Relaxed structures from a DFT study of gaseous MoCl5(OH); name: pentachloro(hydroxo)molybdenum

They can include metastable forms and fragments. An ion may have rearranged or come apart. Learned potentials proposed many of the starting structures.

The cation of MoCl5(OH) (5 Cl, 1 H, 1 Mo and 1 O atoms, charge +1, doublet), relaxed in ωB97X-D3(BJ):
8
pbc="F F F"
Mo 0.651 -0.19 0.249
Cl -2.018 1.505 -1.71
Cl 2.191 -1.71 0.564
Cl 1.586 0.901 -1.391
Cl -1.254 1.739 0.099
Cl 0.923 0.837 2.166
O -0.709 -1.253 -0.195
H -1.37 -1.829 0.218

The anion of MoCl5(OH) (5 Cl, 1 H, 1 Mo and 1 O atoms, charge -1, doublet), relaxed in ωB97X-D3(BJ):
8
pbc="F F F"
Mo 0.011 0.306 -0.026
Cl -0.875 0.266 -2.2
Cl 1.272 -1.765 -0.431
Cl 1.887 1.285 -0.923
Cl -1.28 2.163 0.394
Cl 1.01 0.596 2.078
O -1.155 -0.964 0.586
H -0.871 -1.887 0.522
